Relaxed structures: Mo2C on BeTe(110)

The contact is strained to fit the semiconductor's face, in one or more orientations, and the learned potential PET-MAD chose the terminations. DFT then relaxed each cell, with the semiconductor's middle held.

A periodic cell with two interfaces (Be48C36Mo84Te52), relaxed in r2SCAN:
220
Lattice="0 5.6602 0 -16.0094 0 0 -7.8047 1.4726 42.9255" pbc="T T T"
Be -14.008 2.83 0
Be -10.006 2.83 0
Be -6.003 2.83 0
Be -2.001 2.83 0
Te -12.007 4.245 0
Te -8.005 4.245 0
Te -4.002 4.245 0
Te 0 4.245 0
Te -14.008 1.415 2.001
Te -10.006 1.415 2.001
Te -6.003 1.415 2.001
Te -2.001 1.415 2.001
Be -16.009 5.66 2.001
Be -12.007 5.66 2.001
Be -8.005 5.66 2.001
Be -4.002 5.66 2.001
Be -14.008 2.83 4.002
Be -10.006 2.83 4.002
Be -6.003 2.83 4.002
Be -2.001 2.83 4.002
Te -16.009 4.245 4.002
Te -12.007 4.245 4.002
Te -8.005 4.245 4.002
Te -4.002 4.245 4.002
Te -14.008 1.415 6.003
Te -10.006 1.415 6.003
Te -6.004 1.415 6.003
Te -2.001 1.415 6.003
Be -16.009 5.66 6.003
Be -12.007 5.66 6.003
Be -8.005 5.66 6.003
Be -4.002 5.66 6.003
Be -14 2.868 7.999
Be -6.011 2.861 8.002
Be -2.004 2.867 7.962
Te -11.98 4.204 7.994
Te -8.031 4.199 7.988
Te -16.012 4.272 7.999
Te -4.003 4.269 8
Be -10.006 2.722 8.077
Be -16.104 5.901 9.796
Be -3.908 5.879 9.81
Be -11.967 5.672 9.901
Be -8.053 5.666 9.89
Te -13.98 1.422 9.994
Te -6.031 1.397 9.99
Te -2.007 1.68 10.021
Te -10.008 1.371 10.144
Te -8.084 4.046 12.08
Te -11.915 4.144 12.129
Te -16.112 5.051 12.142
Te -3.885 5.055 12.184
Be -5.984 1.929 12.377
Be -14.063 2.02 12.377
Mo -9.948 3.971 14.102
Mo -17.954 5.197 14.126
Mo -4.654 1.068 14.246
Mo -15.369 1.043 14.261
Mo -7.424 2.425 14.303
Mo -12.616 2.468 14.254
Mo -4.764 3.644 14.301
Mo -15.36 3.652 14.294
Mo -7.384 5.49 14.278
Mo -12.806 5.553 14.294
Mo -10.041 1.255 14.469
Mo -18.048 2.23 14.487
C -13.603 3.901 15.392
C -8.261 3.939 15.423
C -2.947 3.859 15.373
C -16.249 5.237 15.423
C -10.962 5.301 15.351
C -5.613 5.273 15.379
Mo -17.204 1.043 16.59
Mo -11.847 1.077 16.643
Mo -6.497 1.094 16.649
Mo -3.85 2.426 16.644
Mo -9.203 2.465 16.594
Mo -17.197 3.868 16.625
Mo -11.876 3.916 16.643
Mo -9.217 5.296 16.626
Mo -3.872 5.255 16.636
Mo -14.484 2.416 16.664
Mo -6.54 3.925 16.666
Mo -14.539 5.249 16.678
C -8.274 1.066 17.842
C -16.267 2.434 17.845
C -18.949 1.023 17.853
C -13.601 1.039 17.89
C -10.942 2.488 17.862
C -5.617 2.467 17.883
Mo -15.346 3.887 19.033
Mo -18.021 5.245 19.037
Mo -7.344 5.277 19.035
Mo -15.326 1.062 19.106
Mo -9.999 1.079 19.09
Mo -4.658 1.059 19.083
Mo -17.996 2.425 19.082
Mo -12.658 2.448 19.095
Mo -7.335 2.44 19.104
Mo -10.018 3.922 19.059
Mo -4.68 3.897 19.053
Mo -12.677 5.267 19.07
C -18.949 3.883 20.282
C -13.614 3.881 20.299
C -8.291 3.889 20.287
C -16.284 5.277 20.275
C -10.946 5.293 20.304
C -5.619 5.286 20.287
Mo -17.219 1.066 21.463
Mo -11.887 1.071 21.502
Mo -6.546 1.063 21.498
Mo -19.893 2.445 21.476
Mo -14.556 2.434 21.48
Mo -9.216 2.442 21.496
Mo -17.216 3.902 21.52
Mo -11.885 3.897 21.543
Mo -6.561 3.893 21.524
Mo -19.898 5.274 21.519
Mo -14.561 5.262 21.53
Mo -9.224 5.266 21.555
C -13.612 1.047 22.732
C -18.938 1.061 22.696
C -8.289 1.055 22.744
C -16.28 2.455 22.705
C -10.946 2.451 22.746
C -5.605 2.454 22.726
Mo -4.645 1.066 23.933
Mo -18 2.443 23.946
Mo -15.346 3.892 23.928
Mo -9.996 3.912 23.912
Mo -4.657 3.895 23.909
Mo -17.985 5.29 23.911
Mo -7.336 5.266 23.916
Mo -15.348 1.082 23.965
Mo -10.028 1.071 24.003
Mo -12.687 2.416 23.994
Mo -7.342 2.438 23.958
Mo -12.674 5.263 23.956
C -18.929 3.908 25.126
C -16.283 5.312 25.144
C -5.596 5.29 25.126
C -13.613 3.857 25.161
C -8.278 3.867 25.163
C -10.948 5.264 25.197
Mo -6.509 1.061 26.331
Mo -19.818 2.469 26.339
Mo -14.557 5.278 26.346
Mo -11.872 1.036 26.408
Mo -17.198 1.055 26.422
Mo -14.514 2.443 26.383
Mo -9.193 2.411 26.361
Mo -11.866 3.847 26.445
Mo -17.2 3.898 26.365
Mo -6.512 3.898 26.359
Mo -9.188 5.226 26.447
Mo -19.893 5.282 26.368
C -5.536 2.484 27.516
C -18.921 1.044 27.614
C -13.624 1.013 27.643
C -8.195 1.052 27.572
C -16.251 2.52 27.621
C -10.9 2.4 27.674
Mo -18.108 2.682 28.612
Mo -13.009 4.9 28.567
Mo -20.655 1.047 28.679
Mo -20.664 3.977 28.677
Mo -10.302 4.122 28.694
Mo -7.461 5.031 28.679
Mo -15.4 1.094 28.805
Mo -7.171 2.425 28.786
Mo -15.39 3.891 28.945
Mo -18.072 5.327 28.904
Mo -9.736 1.236 28.959
Mo -12.592 2.207 28.963
Be -8.742 3.414 30.422
Be -6.163 3.644 30.643
Be -10.832 2.732 30.716
Te -11.523 5.689 30.69
Te -16.386 5.375 30.943
Te -19.933 5.491 30.942
Te -7.815 6.46 30.904
Te -14.347 2.496 31.055
Be -16.027 1.327 32.774
Te -17.883 2.804 32.827
Te -9.712 3.109 32.847
Be -19.85 1.438 33.017
Te -21.802 2.911 32.992
Be -7.839 1.658 33.19
Te -11.817 5.87 34.818
Be -17.811 4.197 34.863
Te -15.791 5.711 34.852
Be -21.808 4.333 34.965
Be -9.898 4.411 34.958
Te -19.792 5.676 34.954
Te -7.821 5.718 34.966
Be -13.714 4.655 35.353
Be -19.812 1.473 36.922
Be -15.809 1.473 36.922
Be -11.807 1.473 36.922
Be -7.805 1.473 36.922
Te -21.813 2.888 36.922
Te -17.811 2.888 36.922
Te -13.808 2.888 36.922
Te -9.806 2.888 36.922
Be -21.813 4.303 38.923
Be -17.811 4.303 38.923
Be -13.808 4.303 38.923
Be -9.806 4.303 38.923
Te -19.812 5.718 38.923
Te -15.809 5.718 38.923
Te -11.807 5.718 38.923
Te -7.805 5.718 38.923
Be -19.812 1.473 40.924
Be -15.809 1.473 40.924
Be -11.807 1.473 40.924
Be -7.805 1.473 40.924
Te -21.813 2.888 40.924
Te -17.811 2.888 40.924
Te -13.808 2.888 40.924
Te -9.806 2.888 40.924

A periodic cell with two interfaces (Be64C40Mo94Te73), relaxed in r2SCAN:
271
Lattice="0 5.6602 0 -20.0118 0 0 8.0336 -0.3197 45.7795" pbc="T T T"
Be -18.011 2.83 0
Be -14.008 2.83 0
Be -10.006 2.83 0
Be -6.003 2.83 0
Be -2.001 2.83 0
Te -16.009 4.245 0
Te -12.007 4.245 0
Te -8.005 4.245 0
Te -4.002 4.245 0
Te 0 4.245 0
Be -16.009 0 2.001
Be -12.007 0 2.001
Be -8.005 0 2.001
Be -4.002 0 2.001
Be 0 0 2.001
Te -18.011 1.415 2.001
Te -14.008 1.415 2.001
Te -10.006 1.415 2.001
Te -6.003 1.415 2.001
Te -2.001 1.415 2.001
Be -18.011 2.83 4.002
Be -14.008 2.83 4.002
Be -10.006 2.83 4.002
Be -6.003 2.83 4.002
Be -2.001 2.83 4.002
Te -16.009 4.245 4.002
Te -12.007 4.245 4.002
Te -8.005 4.245 4.002
Te -4.002 4.245 4.002
Te 0 4.245 4.002
Be -16.009 0 6.003
Be -12.007 0 6.003
Be -8.005 0 6.003
Be -4.002 0 6.003
Be 0 0 6.003
Te -18.011 1.415 6.003
Te -14.008 1.415 6.003
Te -10.006 1.415 6.003
Te -6.003 1.415 6.003
Te -2.001 1.415 6.003
Be -18.039 2.874 7.932
Be -13.992 2.807 8.031
Be -9.979 2.832 8.011
Te -15.997 4.21 7.967
Te -11.996 4.228 7.989
Te -7.978 4.221 7.996
Te -3.999 4.229 8.039
Te -0.049 4.209 7.976
Be -5.973 2.772 8.081
Be -2.042 2.771 8.079
Be -15.989 0.356 9.482
Be -11.982 0.379 9.523
Be -7.992 0.34 9.576
Be -0.041 0.276 9.591
Be -4.017 0.086 9.934
Te -18.047 1.48 9.875
Te -14.002 1.496 10.097
Te -9.986 1.543 10.067
Te -5.995 1.459 10.151
Te -2.004 1.45 10.188
Te -3.964 4.33 12.293
Te -0.005 4.238 12.667
Te -7.67 4.089 12.825
Te -15.14 4.282 12.878
Te -11.352 -0.091 13.132
Te -17.203 1.432 13.055
Be -2.011 2.898 13.105
Mo -3.745 0.139 14.56
Mo -8.932 0.162 14.62
Mo -3.932 2.708 14.571
Mo -13.707 -0.064 14.737
Mo -14.003 2.581 14.707
Mo -9.012 2.708 14.711
Mo 1.136 2.688 14.677
Mo 1.239 5.552 14.69
Mo -1.305 4.198 15.259
Mo -6.475 4.332 15.308
Mo -1.397 1.381 15.403
Mo -6.314 1.469 15.416
Mo -16.402 4.291 15.384
Mo -11.393 1.367 15.494
Mo -11.41 4.176 15.518
Mo -16.227 1.464 15.572
C -5.083 -0.037 16.12
C -0.12 -0.048 16.236
C -7.644 2.843 16.221
C -2.641 2.877 16.163
C -15.096 -0.083 16.322
C -10.103 -0.057 16.284
C -12.677 2.753 16.289
C 2.39 2.835 16.294
Mo -3.904 4.22 17.125
Mo 1.17 1.341 17.21
Mo -8.844 1.364 17.225
Mo -3.853 1.387 17.172
Mo -13.873 4.16 17.23
Mo -8.851 4.221 17.212
Mo 1.108 4.193 17.202
Mo -13.852 1.321 17.294
Mo -6.365 0.007 17.908
Mo -1.381 0.016 17.94
Mo -6.362 2.827 17.926
Mo -1.371 2.834 17.904
Mo -16.361 -0.021 18.044
Mo -11.355 -0.046 18.013
Mo -16.387 2.809 18.031
Mo -11.403 2.794 18.067
C -5.127 1.409 18.843
C -2.618 4.235 18.822
C -15.126 1.398 18.95
C -10.113 1.391 18.912
C -0.121 1.42 18.854
C -12.627 4.223 18.94
C -7.581 4.247 18.879
C 2.379 4.226 18.906
Mo -3.88 2.833 19.75
Mo -8.836 -0.002 19.814
Mo -3.866 -0.001 19.752
Mo 1.156 0.015 19.785
Mo -8.864 2.835 19.8
Mo 1.13 2.818 19.817
Mo -13.852 -0.02 19.867
Mo -13.879 2.818 19.869
Mo -1.348 4.214 20.536
Mo -11.365 1.391 20.636
Mo -6.387 1.372 20.553
Mo -1.379 1.377 20.552
Mo -16.371 4.246 20.63
Mo -6.347 4.195 20.585
Mo -16.37 1.4 20.65
Mo -11.369 4.221 20.654
C -2.607 2.815 21.446
C -10.104 -0.017 21.531
C -5.123 -0.024 21.465
C -0.119 -0.023 21.467
C -7.618 2.79 21.492
C 2.392 2.828 21.528
C -15.108 -0.023 21.552
C -12.616 2.809 21.56
Mo -3.839 1.377 22.339
Mo -8.871 1.394 22.446
Mo 1.146 1.385 22.384
Mo -8.877 4.201 22.409
Mo -3.877 4.203 22.359
Mo 1.111 4.229 22.41
Mo -13.876 1.402 22.462
Mo -13.858 4.233 22.477
Mo -1.334 2.847 23.14
Mo -6.404 -0.02 23.162
Mo -1.383 0.007 23.155
Mo 3.628 0.018 23.225
Mo -6.329 2.821 23.16
Mo 3.655 2.851 23.227
Mo -11.352 -0.011 23.264
Mo -11.38 2.823 23.276
C -5.104 1.372 24.055
C -0.121 1.414 24.076
C -7.636 4.205 24.102
C -2.603 4.225 24.069
C 2.358 4.249 24.111
C -15.114 1.42 24.17
C -10.127 1.404 24.179
C -12.597 4.243 24.211
Mo -3.86 2.809 24.925
Mo -8.86 -0.011 25.04
Mo -3.842 -0.003 24.971
Mo 1.131 0.034 25.011
Mo 1.107 2.84 25.022
Mo -13.844 0.015 25.082
Mo -13.834 2.819 25.089
Mo -8.904 2.849 25.074
Mo -6.391 1.274 25.729
Mo -6.315 4.12 25.738
Mo -1.382 1.365 25.767
Mo 3.592 1.414 25.811
Mo -1.346 4.2 25.78
Mo 3.573 4.261 25.821
Mo -11.36 1.361 25.89
Mo -11.355 4.19 25.922
C -5.116 -0.059 26.663
C -0.126 0.027 26.728
C -7.543 2.699 26.722
C -2.6 2.759 26.695
C -15.205 -0.002 26.756
C 2.377 2.807 26.773
C -10.141 0.025 26.875
C -12.544 2.795 26.899
Mo -3.797 1.287 27.529
Mo -3.94 4.102 27.485
Mo -13.992 4.186 27.541
Mo -8.705 4.306 27.458
Mo 1.129 4.29 27.549
Mo -14.018 1.45 27.599
Mo -8.725 1.357 27.713
Mo 1.016 1.515 27.675
Mo -1.495 -0.066 28.313
Mo -6.153 2.726 28.255
Mo -1.355 2.99 28.31
Mo -6.318 5.453 28.348
Mo 3.46 0.073 28.384
Mo 3.728 2.917 28.388
Te -12.509 -0.066 29.394
Te -10.108 3.173 29.459
Be -7.791 3.796 29.721
Be -14.748 4.986 29.738
Te -3.835 -0.196 29.884
Be 2.143 1.574 29.918
Te 1.935 4.177 30.112
Te -7.457 1.309 30.29
Te -0.277 1.377 30.291
Te 4.363 1.376 30.735
Te -11.981 4.016 33.609
Te -7.976 4.008 33.621
Te -3.977 3.993 33.651
Te 0.016 4.019 33.662
Te 4.03 4.029 33.669
Be -13.974 2.893 34.246
Be -9.984 2.887 34.227
Be -5.981 2.876 34.248
Be 2.022 2.889 34.246
Be -1.974 2.88 34.266
Be -11.979 5.319 35.705
Be -7.979 5.323 35.71
Be -3.976 5.316 35.725
Be 0.028 5.325 35.737
Be 4.032 5.345 35.738
Te -9.979 1.082 35.772
Te -5.978 1.073 35.784
Te -1.976 1.072 35.794
Te 2.027 1.088 35.789
Te 6.038 1.087 35.783
Be -9.979 2.51 37.787
Be -5.978 2.51 37.791
Be -1.975 2.512 37.795
Be 2.03 2.517 37.796
Be 6.037 2.516 37.793
Te -11.976 3.936 37.758
Te -7.979 3.932 37.757
Te -3.977 3.929 37.767
Te 0.028 3.932 37.771
Te 4.033 3.936 37.766
Te -9.977 1.095 39.776
Te -5.975 1.095 39.776
Te -1.972 1.095 39.776
Te 2.03 1.095 39.776
Te 6.032 1.095 39.776
Be -11.978 5.34 39.776
Be -7.976 5.34 39.776
Be -3.973 5.34 39.776
Be 0.029 5.34 39.776
Be 4.031 5.34 39.776
Be -9.977 2.51 41.777
Be -5.975 2.51 41.777
Be -1.972 2.51 41.777
Be 2.03 2.51 41.777
Be 6.032 2.51 41.777
Te -11.978 3.925 41.777
Te -7.976 3.925 41.777
Te -3.973 3.925 41.777
Te 0.029 3.925 41.777
Te 4.031 3.925 41.777
Te -9.977 1.095 43.778
Te -5.975 1.095 43.778
Te -1.972 1.095 43.778
Te 2.03 1.095 43.778
Te 6.032 1.095 43.778
Be -11.978 5.34 43.778
Be -7.976 5.34 43.778
Be -3.973 5.34 43.778
Be 0.029 5.34 43.778
Be 4.031 5.34 43.778
